Relaxed structures from a DFT study of these cases:
- the reaction MoO2Cl2 → MoO2Cl* + Cl* at a full inhibitor layer of butylphosphonic acid (bound by BuPO3H2 + OH* → PC4H10O3* + H2O; 3.3 per nm²), less one molecule per cell, on amorphous HfO2 with 6.7 OH per nm²
- MoO2Cl2 adsorbed on a full inhibitor layer of butylphosphonic acid (bound by BuPO3H2 + OH* → PC4H10O3* + H2O; 3.3 per nm²), less one molecule per cell, on amorphous HfO2 with 6.7 OH per nm²
- the reaction O-H* + MoO2Cl2 → O-MoO2Cl* + HCl at a full inhibitor layer of butylphosphonic acid (bound by BuPO3H2 + OH* → PC4H10O3* + H2O; 3.3 per nm²) on amorphous HfO2 with 6.7 OH per nm²
- the reaction [C4H9O3P]H* + MoO2Cl2 → [C4H9O3P]MoOCl2(OH)* at a full inhibitor layer of butylphosphonic acid (bound by BuPO3H2 + OH* → PC4H10O3* + H2O; 3.3 per nm²), less one molecule per cell, on amorphous HfO2 with 6.7 OH per nm²
- the reaction O-H* + MoO2Cl2 → O-MoO2Cl* + HCl at a full inhibitor layer of butylphosphonic acid (bound by BuPO3H2 + OH* → PC4H10O3* + H2O; 3.3 per nm²), less one molecule per cell, on amorphous HfO2 with 6.7 OH per nm²
- the reaction [C4H9O3P]H* + MoO2Cl2 → [C4H9O3P]MoO2Cl* + HCl at a full inhibitor layer of butylphosphonic acid (bound by BuPO3H2 + OH* → PC4H10O3* + H2O; 3.3 per nm²) on amorphous HfO2 with 6.7 OH per nm²
- the reaction MoO2Cl2 → MoO2Cl* + Cl* at a full inhibitor layer of butylphosphonic acid (bound by BuPO3H2 + OH* → PC4H10O3* + H2O; 3.3 per nm²) on amorphous HfO2 with 6.7 OH per nm²
- MoO2Cl2 adsorbed on a full inhibitor layer of butylphosphonic acid (bound by BuPO3H2 + OH* → PC4H10O3* + H2O; 3.3 per nm²) on amorphous HfO2 with 6.7 OH per nm²

They can include metastable forms and reference structures, such as a clean host or a free molecule. Learned potentials proposed many of the starting structures, and made any amorphous part.

A slab (C12Cl2H41Hf28MoO71P3), relaxed in r2SCAN+rVV10 with the first 49 atoms held:
158
Lattice="11.0452 0 0 -0.3012 10.8186 0 0 0 32.5" pbc="T T F"
H 3.936 6.808 6
O 4.147 7.473 6.655
H 0.503 1.544 7.021
H 2.618 3.776 7.005
O 1.034 0.885 7.479
O 1.971 3.436 7.627
H 6.892 8.544 7.691
O 1.544 9.102 7.869
O 9.528 8.735 8.066
Hf 3.057 7.979 8.209
H 4.377 10.627 8.22
O 2.018 6.307 8.3
O 4.565 9.685 8.312
O 6.901 8.257 8.61
Hf -0.088 9.996 8.559
O 10.165 4.413 8.75
Hf 2.333 1.742 8.914
O 4.261 1.958 8.916
Hf 1.026 4.792 8.981
H 6.879 6.044 8.958
O 9.872 0.572 9.287
O 6.962 5.309 9.578
O 7.571 2.533 9.751
Hf 8.725 8.243 9.782
O 1.72 0.124 9.932
Hf 5.617 9.168 10.042
O 1.548 3.061 10.13
Hf 8.717 4.309 10.109
O 3.958 7.954 10.117
Hf 5.618 2.347 10.356
O 9.403 6.454 10.389
O 10.53 9.066 10.431
O 5.564 0.263 10.567
Hf 8.797 1.012 10.78
O 7.66 9.826 10.836
O 0.983 5.385 10.872
O 5.046 4.194 10.951
O 6.887 7.56 10.973
O 9.74 2.813 11.216
Hf 6.206 5.764 11.69
O 1.466 8.172 11.661
Hf 0.733 10.249 11.7
Hf -0.152 6.857 11.828
Hf 0.517 3.438 11.92
O 7.726 4.499 11.956
O 4.279 2.079 12.061
O 6.846 1.814 12.203
Hf 3.387 7.977 12.179
O 5.192 9.052 12.168
O 9.938 0.161 12.266
O 0.973 1.449 12.302
O 4.205 6.09 12.375
O 10.348 5.029 12.636
O 2.826 10.139 12.574
Hf 5.158 0.299 12.663
Hf 7.386 8.705 12.742
Hf 4.02 4.009 12.764
O 9.398 8.083 12.767
O 2.142 3.749 13.199
O 6.75 6.865 13.393
O 6.689 10.466 13.52
Hf 7.439 3.089 13.654
O 0.446 9.867 13.681
O 0.395 6.85 13.926
Hf 10.809 1.048 13.971
O 5.6 4.043 13.998
O 8.86 1.755 14.242
O -0.017 3.121 14.177
O 3.109 8.024 14.235
O 8.222 4.842 14.475
O 4.407 0.26 14.564
Hf 10.23 5.085 14.677
Hf 10.161 8.548 14.719
Hf 2.239 10.071 14.715
O 7.922 8.719 14.828
O 1.667 1.113 14.963
H 4.774 6.986 14.995
O 3.268 5.075 15.066
Hf 7.96 0.133 15.165
O 6.583 1.829 15.222
Hf 1.841 3.281 15.259
Hf 7.437 6.613 15.291
O 9.649 10.486 15.332
Hf 1.937 6.797 15.383
O 9.478 6.817 15.643
O 5.349 6.562 15.651
O 0.896 5.061 15.806
O 0.967 8.607 15.764
O 3.753 2.721 15.858
Hf 4.935 4.481 16.108
Hf 4.982 1.139 16.291
O 9.543 4.037 16.557
H 7.723 4.472 16.707
O 6.928 5.037 16.661
O 3.185 10.215 16.711
O 6.281 10.539 16.67
O 0.586 2.618 16.891
H 6.325 9.693 17.136
O 2.656 7.065 17.282
O 7.164 7.755 17.299
O 9.357 1.693 17.445
P 10.266 3.02 17.417
O 5.616 2.869 17.54
H 6.565 2.98 17.663
H 1.156 0.505 17.819
H 6.323 7.488 17.757
O 4.177 5.157 17.881
H 7.872 7.618 17.941
H 0.728 8.768 18.051
H 8.714 1.629 18.186
O 4.224 0.918 18.332
P 3.617 6.499 18.325
H 9.66 10.13 18.306
P 3.014 10.449 18.253
H 9.176 5.954 18.425
O 4.837 7.463 18.531
C 1.301 10.76 18.645
H 4.414 8.401 18.825
C 0.568 9.434 18.901
C 10.41 3.577 19.111
H 0.201 4.283 19.113
H 9.677 8.6 19.18
O 3.557 9.398 19.162
C 10.118 9.604 19.151
H 8.238 3.78 19.3
H 1.586 0.586 19.527
Cl 7.095 1.054 19.461
C 9.11 5.739 19.501
H 6.953 5.963 19.635
H 10.745 2.714 19.694
Cl 2.824 3.061 19.672
C 9.153 4.228 19.705
H 2.004 5.605 19.768
H 1.016 8.96 19.778
Mo 5.007 2.25 19.87
C 2.752 6.394 19.877
H 10.006 6.181 19.954
H 2.221 7.343 19.98
C 7.854 6.346 20.117
H 7.845 7.44 20.06
O 5.779 3.683 20.319
H 10.458 0.537 20.443
C 9.81 10.319 20.46
H 8.741 10.34 20.672
H 9.117 4.015 20.777
H 4.322 5.302 20.887
C 3.648 6.139 21.087
H 7.783 6.088 21.175
O 4.768 1.392 21.289
H 4.281 7.017 21.253
H 10.312 9.822 21.295
H 2.193 4.976 22.146
C 2.835 5.842 22.34
H 2.169 6.687 22.55
H 4.372 4.705 23.355
C 3.723 5.563 23.545
H 4.362 6.421 23.766
H 3.133 5.348 24.437

A slab (C12H41Hf28O69P3), relaxed in r2SCAN+rVV10 with the first 49 atoms held:
153
Lattice="11.0452 0 0 -0.3012 10.8186 0 0 0 32.5" pbc="T T F"
H 3.936 6.808 6
O 4.147 7.473 6.655
H 0.503 1.544 7.021
H 2.618 3.776 7.005
O 1.034 0.885 7.479
O 1.971 3.436 7.627
H 6.892 8.544 7.691
O 1.544 9.102 7.869
O 9.528 8.735 8.066
Hf 3.057 7.979 8.209
H 4.377 10.627 8.22
O 2.018 6.307 8.3
O 4.565 9.685 8.312
O 6.901 8.257 8.61
Hf -0.088 9.996 8.559
O 10.165 4.413 8.75
Hf 2.333 1.742 8.914
O 4.261 1.958 8.916
Hf 1.026 4.792 8.981
H 6.879 6.044 8.958
O 9.872 0.572 9.287
O 6.962 5.309 9.578
O 7.571 2.533 9.751
Hf 8.725 8.243 9.782
O 1.72 0.124 9.932
Hf 5.617 9.168 10.042
O 1.548 3.061 10.13
Hf 8.717 4.309 10.109
O 3.958 7.954 10.117
Hf 5.618 2.347 10.356
O 9.403 6.454 10.389
O 10.53 9.066 10.431
O 5.564 0.263 10.567
Hf 8.797 1.012 10.78
O 7.66 9.826 10.836
O 0.983 5.385 10.872
O 5.046 4.194 10.951
O 6.887 7.56 10.973
O 9.74 2.813 11.216
Hf 6.206 5.764 11.69
O 1.466 8.172 11.661
Hf 0.733 10.249 11.7
Hf -0.152 6.857 11.828
Hf 0.517 3.438 11.92
O 7.726 4.499 11.956
O 4.279 2.079 12.061
O 6.846 1.814 12.203
Hf 3.387 7.977 12.179
O 5.192 9.052 12.168
O 9.931 0.16 12.274
O 0.974 1.451 12.304
O 4.209 6.097 12.373
O 2.814 10.145 12.571
Hf 5.161 0.307 12.673
O 10.355 5.028 12.651
Hf 7.398 8.698 12.731
Hf 4.027 4.012 12.767
O 9.403 8.086 12.77
O 2.14 3.76 13.174
O 6.769 6.866 13.395
O 6.693 10.45 13.491
Hf 7.441 3.085 13.65
O 0.428 9.875 13.688
O 0.379 6.871 13.936
Hf 10.817 1.053 13.963
O 5.627 4.082 13.974
O 8.875 1.752 14.247
O -0.004 3.118 14.202
O 3.098 8.031 14.231
O 8.223 4.831 14.52
O 4.405 0.237 14.572
Hf 10.228 5.085 14.689
Hf 10.169 8.553 14.734
Hf 2.245 10.068 14.71
O 7.94 8.747 14.833
O 1.655 1.108 14.991
O 3.268 5.093 15.037
H 4.774 6.986 14.961
Hf 7.921 0.146 15.138
O 6.559 1.769 15.1
Hf 1.874 3.313 15.241
Hf 7.44 6.64 15.303
Hf 1.943 6.803 15.396
O 9.658 10.534 15.423
O 5.347 6.583 15.631
O 3.788 2.742 15.741
O 9.477 6.824 15.662
O 0.901 5.079 15.79
O 0.955 8.616 15.779
Hf 4.965 4.501 16.089
Hf 4.953 1.17 16.309
O 9.621 3.972 16.594
H 7.693 4.505 16.742
O 6.943 5.121 16.704
O 3.2 10.112 16.692
H 10.038 0.872 16.817
O 6.325 10.639 16.757
O 0.797 2.725 16.997
H 6.338 9.748 17.142
O 5.704 2.889 17.303
O 2.622 7.026 17.308
O 7.062 7.829 17.302
O 9.615 1.572 17.37
P 10.401 2.97 17.416
H 1.055 0.243 17.621
H 6.577 2.943 17.694
H 6.202 7.556 17.752
H 9.798 9.55 17.801
O 4.159 5.116 17.851
H 7.761 7.714 17.957
O 3.997 1.039 18.248
H 0.985 8.528 18.222
P 2.956 10.526 18.177
P 3.644 6.482 18.319
H 8.999 5.696 18.495
O 4.781 7.478 18.547
C 1.202 10.644 18.528
C 10.105 9.252 18.812
H 9.794 8.206 18.935
H 4.137 8.703 18.877
C 0.585 9.287 18.895
H 8.203 3.386 19.192
C 10.38 3.415 19.151
O 3.53 9.507 19.18
H 1.375 0.572 19.317
H 0.095 4.193 19.269
H 6.688 5.492 19.419
C 8.853 5.416 19.546
H 1.934 5.547 19.637
H 9.975 0.348 19.74
H 10.743 2.539 19.696
C 9.03 3.908 19.689
H 8.311 10.063 19.744
C 9.397 10.117 19.847
C 2.784 6.2 19.864
H 0.901 9.02 19.908
C 7.493 5.882 20.046
H 9.654 5.909 20.111
H 7.406 6.973 20.054
H 2.38 7.16 20.198
H 4.123 4.654 20.542
H 8.947 3.642 20.747
C 3.678 5.575 20.934
H 9.656 9.798 20.86
H 7.318 5.544 21.071
H 4.508 6.255 21.151
H 2.097 4.578 21.994
C 2.92 5.266 22.22
H 2.458 6.185 22.597
H 4.272 3.732 22.938
C 3.819 4.662 23.289
H 4.63 5.347 23.548
H 3.266 4.441 24.203

A slab (C12H41Hf28O69P3), relaxed in r2SCAN+rVV10 with the first 49 atoms held:
153
Lattice="11.0452 0 0 -0.3012 10.8186 0 0 0 32.5" pbc="T T F"
H 3.936 6.808 6
O 4.147 7.473 6.655
H 0.503 1.544 7.021
H 2.618 3.776 7.005
O 1.034 0.885 7.479
O 1.971 3.436 7.627
H 6.892 8.544 7.691
O 1.544 9.102 7.869
O 9.528 8.735 8.066
Hf 3.057 7.979 8.209
H 4.377 10.627 8.22
O 2.018 6.307 8.3
O 4.565 9.685 8.312
O 6.901 8.257 8.61
Hf -0.088 9.996 8.559
O 10.165 4.413 8.75
Hf 2.333 1.742 8.914
O 4.261 1.958 8.916
Hf 1.026 4.792 8.981
H 6.879 6.044 8.958
O 9.872 0.572 9.287
O 6.962 5.309 9.578
O 7.571 2.533 9.751
Hf 8.725 8.243 9.782
O 1.72 0.124 9.932
Hf 5.617 9.168 10.042
O 1.548 3.061 10.13
Hf 8.717 4.309 10.109
O 3.958 7.954 10.117
Hf 5.618 2.347 10.356
O 9.403 6.454 10.389
O 10.53 9.066 10.431
O 5.564 0.263 10.567
Hf 8.797 1.012 10.78
O 7.66 9.826 10.836
O 0.983 5.385 10.872
O 5.046 4.194 10.951
O 6.887 7.56 10.973
O 9.74 2.813 11.216
Hf 6.206 5.764 11.69
O 1.466 8.172 11.661
Hf 0.733 10.249 11.7
Hf -0.152 6.857 11.828
Hf 0.517 3.438 11.92
O 7.726 4.499 11.956
O 4.279 2.079 12.061
O 6.846 1.814 12.203
Hf 3.387 7.977 12.179
O 5.192 9.052 12.168
O 9.94 0.165 12.27
O 0.979 1.451 12.312
O 4.206 6.096 12.371
O 10.347 5.027 12.639
O 2.822 10.147 12.576
Hf 5.152 0.302 12.67
Hf 7.393 8.697 12.731
Hf 4.024 4.009 12.758
O 9.404 8.087 12.771
O 2.14 3.775 13.176
O 6.763 6.862 13.39
O 6.691 10.457 13.485
Hf 7.446 3.091 13.645
O 0.446 9.875 13.691
O 0.389 6.865 13.932
Hf 10.817 1.052 13.981
O 5.624 4.085 13.964
O 8.871 1.758 14.247
O 0.004 3.121 14.195
O 3.101 8.033 14.239
O 8.218 4.843 14.503
O 4.421 0.234 14.578
Hf 10.223 5.087 14.673
Hf 10.166 8.556 14.727
Hf 2.251 10.077 14.718
O 7.92 8.732 14.825
H 4.766 6.982 14.948
O 1.655 1.118 15.006
Hf 7.935 0.135 15.123
O 6.568 1.811 15.14
O 3.262 5.093 15.056
Hf 1.869 3.308 15.243
Hf 7.439 6.634 15.299
Hf 1.94 6.807 15.403
O 9.636 10.507 15.357
O 5.337 6.575 15.617
O 3.793 2.732 15.719
O 9.479 6.826 15.659
O 0.89 5.083 15.794
O 0.967 8.616 15.783
Hf 4.967 4.489 16.058
Hf 4.987 1.178 16.313
O 9.61 3.926 16.5
O 6.91 5.133 16.693
O 3.2 10.169 16.716
H 7.577 4.444 16.818
O 6.359 10.63 16.757
O 0.819 2.773 17.055
H 6.369 9.722 17.102
O 2.6 6.959 17.347
O 7.058 7.838 17.287
O 5.781 2.868 17.357
P 10.524 3.302 17.531
H 1.096 0.42 17.744
H 6.201 7.555 17.747
H 9.85 9.88 17.786
O 4.178 5.07 17.861
H 7.767 7.784 17.939
O 9.755 2.025 18.131
H 8.797 2.153 18.135
H 0.993 8.644 18.122
H 5.357 2.956 18.219
P 2.989 10.568 18.208
O 4.073 1.062 18.289
P 3.674 6.449 18.323
H 0.35 5.243 18.496
O 4.803 7.465 18.491
H 8.941 5.567 18.561
H 9.78 8.336 18.631
C 1.251 10.726 18.597
C 10.119 9.378 18.722
H 4.149 8.717 18.845
C 0.597 9.356 18.846
C 10.747 4.451 18.887
O 3.562 9.513 19.179
C 9.428 5.04 19.388
H 1.458 0.581 19.453
H 0.244 3.939 19.689
H 8.742 4.236 19.682
H 2.119 5.47 19.818
H 0.884 8.999 19.841
H 8.328 10.063 19.756
C 2.914 6.211 19.928
C 9.412 10.044 19.895
H 10.043 0.259 20.013
H 7.791 7.14 20.227
H 2.444 7.159 20.207
H 10.3 6.791 20.283
C 9.607 5.99 20.567
H 4.411 4.846 20.666
H 9.62 9.512 20.828
C 3.918 5.769 20.992
C 8.282 6.58 21.03
H 4.703 6.525 21.083
H 7.59 5.793 21.337
H 10.084 5.454 21.395
H 8.413 7.261 21.872
H 2.482 4.782 22.254
C 3.266 5.542 22.351
H 2.763 6.463 22.666
H 4.762 4.179 23.127
C 4.272 5.113 23.41
H 5.051 5.87 23.535
H 3.797 4.961 24.38

A slab (C12H41Hf28O69P3), relaxed in r2SCAN+rVV10 with the first 49 atoms held:
153
Lattice="11.0452 0 0 -0.3012 10.8186 0 0 0 32.5" pbc="T T F"
H 3.936 6.808 6
O 4.147 7.473 6.655
H 0.503 1.544 7.021
H 2.618 3.776 7.005
O 1.034 0.885 7.479
O 1.971 3.436 7.627
H 6.892 8.544 7.691
O 1.544 9.102 7.869
O 9.528 8.735 8.066
Hf 3.057 7.979 8.209
H 4.377 10.627 8.22
O 2.018 6.307 8.3
O 4.565 9.685 8.312
O 6.901 8.257 8.61
Hf -0.088 9.996 8.559
O 10.165 4.413 8.75
Hf 2.333 1.742 8.914
O 4.261 1.958 8.916
Hf 1.026 4.792 8.981
H 6.879 6.044 8.958
O 9.872 0.572 9.287
O 6.962 5.309 9.578
O 7.571 2.533 9.751
Hf 8.725 8.243 9.782
O 1.72 0.124 9.932
Hf 5.617 9.168 10.042
O 1.548 3.061 10.13
Hf 8.717 4.309 10.109
O 3.958 7.954 10.117
Hf 5.618 2.347 10.356
O 9.403 6.454 10.389
O 10.53 9.066 10.431
O 5.564 0.263 10.567
Hf 8.797 1.012 10.78
O 7.66 9.826 10.836
O 0.983 5.385 10.872
O 5.046 4.194 10.951
O 6.887 7.56 10.973
O 9.74 2.813 11.216
Hf 6.206 5.764 11.69
O 1.466 8.172 11.661
Hf 0.733 10.249 11.7
Hf -0.152 6.857 11.828
Hf 0.517 3.438 11.92
O 7.726 4.499 11.956
O 4.279 2.079 12.061
O 6.846 1.814 12.203
Hf 3.387 7.977 12.179
O 5.192 9.052 12.168
O 9.932 0.159 12.274
O 0.973 1.45 12.304
O 4.209 6.097 12.369
O 2.816 10.145 12.572
Hf 5.157 0.305 12.672
O 10.356 5.028 12.653
Hf 7.398 8.699 12.731
Hf 4.026 4.013 12.767
O 9.402 8.086 12.771
O 2.14 3.755 13.173
O 6.77 6.865 13.396
O 6.691 10.45 13.492
Hf 7.442 3.084 13.649
O 0.43 9.875 13.688
O 0.38 6.871 13.936
Hf 10.817 1.053 13.963
O 5.628 4.08 13.973
O 8.875 1.75 14.245
O -0.004 3.117 14.205
O 3.1 8.032 14.23
O 8.226 4.83 14.519
O 4.406 0.239 14.574
Hf 10.229 5.084 14.691
Hf 10.17 8.551 14.734
Hf 2.246 10.069 14.712
O 7.939 8.746 14.835
O 1.655 1.108 14.991
O 3.27 5.09 15.027
H 4.773 6.987 14.966
Hf 7.922 0.145 15.139
O 6.563 1.77 15.106
Hf 1.875 3.314 15.241
Hf 7.44 6.638 15.303
Hf 1.946 6.804 15.393
O 9.659 10.533 15.422
O 5.347 6.581 15.633
O 3.787 2.741 15.747
O 9.477 6.823 15.662
O 0.904 5.08 15.79
O 0.956 8.616 15.778
Hf 4.965 4.497 16.086
Hf 4.956 1.17 16.312
O 9.622 3.968 16.599
H 7.692 4.501 16.737
O 6.941 5.115 16.697
O 3.199 10.114 16.693
H 10.044 0.866 16.806
O 6.324 10.633 16.756
O 0.801 2.729 17
H 6.336 9.743 17.14
O 5.708 2.888 17.308
O 2.637 7.04 17.297
O 7.06 7.819 17.314
O 9.623 1.563 17.364
P 10.404 2.964 17.418
H 1.061 0.257 17.651
H 6.599 2.938 17.657
O 4.139 5.104 17.84
H 6.206 7.538 17.769
H 9.808 9.548 17.807
H 7.766 7.72 17.964
H 0.991 8.528 18.217
P 2.965 10.52 18.182
O 4.008 1.032 18.256
P 3.635 6.471 18.318
C 1.214 10.64 18.546
H 8.812 5.554 18.551
O 4.781 7.449 18.573
C 10.114 9.249 18.818
H 9.801 8.204 18.94
H 4.142 8.687 18.883
C 0.594 9.28 18.898
H 8.217 3.167 19.231
C 10.379 3.39 19.157
O 3.542 9.497 19.179
H 1.398 0.556 19.349
H 0.031 4.226 19.275
H 6.527 5.094 19.453
C 8.685 5.247 19.595
H 1.812 5.659 19.56
H 9.982 0.349 19.737
H 10.821 2.539 19.681
C 9.001 3.759 19.72
C 2.737 6.174 19.84
H 8.323 10.059 19.754
H 0.913 9 19.908
C 9.41 10.117 19.852
C 7.281 5.574 20.081
H 7.075 6.647 20.066
H 9.429 5.805 20.177
H 2.454 7.147 20.252
H 3.848 4.413 20.379
H 8.958 3.478 20.776
C 3.529 5.348 20.85
H 9.674 9.805 20.866
H 7.136 5.23 21.109
H 4.443 5.886 21.123
H 1.799 4.525 21.821
C 2.726 5.037 22.107
H 3.788 3.225 22.634
H 2.422 5.973 22.588
C 3.506 4.176 23.091
H 4.425 4.677 23.402
H 2.924 3.959 23.988

A slab (C12Cl2H41Hf28MoO71P3), relaxed in r2SCAN+rVV10 with the first 49 atoms held:
158
Lattice="11.0452 0 0 -0.3012 10.8186 0 0 0 32.5" pbc="T T F"
H 3.936 6.808 6
O 4.147 7.473 6.655
H 0.503 1.544 7.021
H 2.618 3.776 7.005
O 1.034 0.885 7.479
O 1.971 3.436 7.627
H 6.892 8.544 7.691
O 1.544 9.102 7.869
O 9.528 8.735 8.066
Hf 3.057 7.979 8.209
H 4.377 10.627 8.22
O 2.018 6.307 8.3
O 4.565 9.685 8.312
O 6.901 8.257 8.61
Hf -0.088 9.996 8.559
O 10.165 4.413 8.75
Hf 2.333 1.742 8.914
O 4.261 1.958 8.916
Hf 1.026 4.792 8.981
H 6.879 6.044 8.958
O 9.872 0.572 9.287
O 6.962 5.309 9.578
O 7.571 2.533 9.751
Hf 8.725 8.243 9.782
O 1.72 0.124 9.932
Hf 5.617 9.168 10.042
O 1.548 3.061 10.13
Hf 8.717 4.309 10.109
O 3.958 7.954 10.117
Hf 5.618 2.347 10.356
O 9.403 6.454 10.389
O 10.53 9.066 10.431
O 5.564 0.263 10.567
Hf 8.797 1.012 10.78
O 7.66 9.826 10.836
O 0.983 5.385 10.872
O 5.046 4.194 10.951
O 6.887 7.56 10.973
O 9.74 2.813 11.216
Hf 6.206 5.764 11.69
O 1.466 8.172 11.661
Hf 0.733 10.249 11.7
Hf -0.152 6.857 11.828
Hf 0.517 3.438 11.92
O 7.726 4.499 11.956
O 4.279 2.079 12.061
O 6.846 1.814 12.203
Hf 3.387 7.977 12.179
O 5.192 9.052 12.168
O 9.931 0.157 12.274
O 0.972 1.45 12.3
O 4.212 6.097 12.372
O 2.814 10.148 12.568
Hf 5.142 0.297 12.663
O 10.359 5.028 12.651
Hf 7.394 8.698 12.739
Hf 4.029 4.012 12.77
O 9.403 8.086 12.766
O 2.139 3.767 13.163
O 6.775 6.859 13.4
O 6.683 10.461 13.501
Hf 7.451 3.092 13.644
O 0.429 9.879 13.69
O 0.387 6.874 13.93
Hf 10.815 1.052 13.958
O 5.639 4.075 13.967
O 8.867 1.744 14.236
O -0.001 3.114 14.197
O 3.109 8.04 14.227
O 8.246 4.821 14.51
O 4.417 0.229 14.569
Hf 10.249 5.084 14.692
Hf 10.169 8.55 14.729
Hf 2.242 10.079 14.728
O 7.95 8.744 14.826
O 1.649 1.111 14.979
O 3.294 5.078 15.024
H 4.801 6.948 14.966
Hf 7.936 0.134 15.137
O 6.589 1.836 15.212
Hf 1.884 3.303 15.224
Hf 7.452 6.589 15.305
Hf 1.956 6.811 15.377
O 9.661 10.534 15.433
O 5.366 6.548 15.643
O 3.799 2.706 15.672
O 9.486 6.818 15.654
O 0.931 5.082 15.776
O 0.962 8.615 15.771
Hf 4.964 4.445 16.085
Hf 4.989 1.154 16.301
O 9.666 3.984 16.588
O 6.914 5.036 16.678
O 3.164 10.195 16.711
O 6.312 10.569 16.694
H 10.084 0.879 16.81
H 7.615 4.388 16.843
O 0.834 2.732 16.991
H 6.338 9.707 17.134
O 2.663 7.096 17.267
O 7.143 7.747 17.302
O 9.666 1.584 17.365
P 10.45 3.005 17.429
O 5.496 2.856 17.547
H 6.293 7.465 17.737
O 4.125 5.136 17.799
H 1.212 0.551 17.963
H 7.827 7.596 17.968
H 0.653 8.848 18.148
O 4.243 0.9 18.301
P 3.591 6.466 18.305
P 3.059 10.432 18.26
H 9.371 5.933 18.42
H 8.372 1.21 18.585
O 4.824 7.387 18.572
H 4.405 8.357 18.843
H 9.676 10.242 18.79
C 1.381 10.779 18.755
C 0.633 9.472 19.046
H 8.267 3.802 19.148
O 3.62 9.364 19.138
C 10.42 3.437 19.164
H 0.273 4.04 19.334
Mo 4.891 2.719 19.39
Cl 7.517 0.981 19.542
O 3.302 3.272 19.511
C 9.245 5.689 19.484
C 10.244 9.662 19.525
H 1.754 0.598 19.643
C 9.165 4.174 19.649
H 2.044 5.361 19.63
H 7.098 6.025 19.564
H 9.777 8.672 19.562
H 10.577 2.502 19.711
C 2.665 6.244 19.809
H 1.187 8.938 19.822
H 2.002 7.107 19.897
H 10.146 6.057 19.99
H 8.059 7.455 20.021
O 5.857 3.914 20.102
C 8.006 6.362 20.067
H 9.014 3.942 20.707
H 10.836 0.509 20.902
H 4.32 5.354 20.881
C 10.146 10.306 20.901
C 3.507 6.058 21.07
H 7.889 6.103 21.121
Cl 4.846 1.239 21.199
H 9.115 10.352 21.25
H 3.974 7.013 21.332
H 10.729 9.737 21.63
H 2.176 4.617 21.929
C 2.665 5.55 22.233
H 1.865 6.268 22.449
H 4.274 4.559 23.284
C 3.502 5.306 23.481
H 3.998 6.222 23.806
H 2.891 4.945 24.31
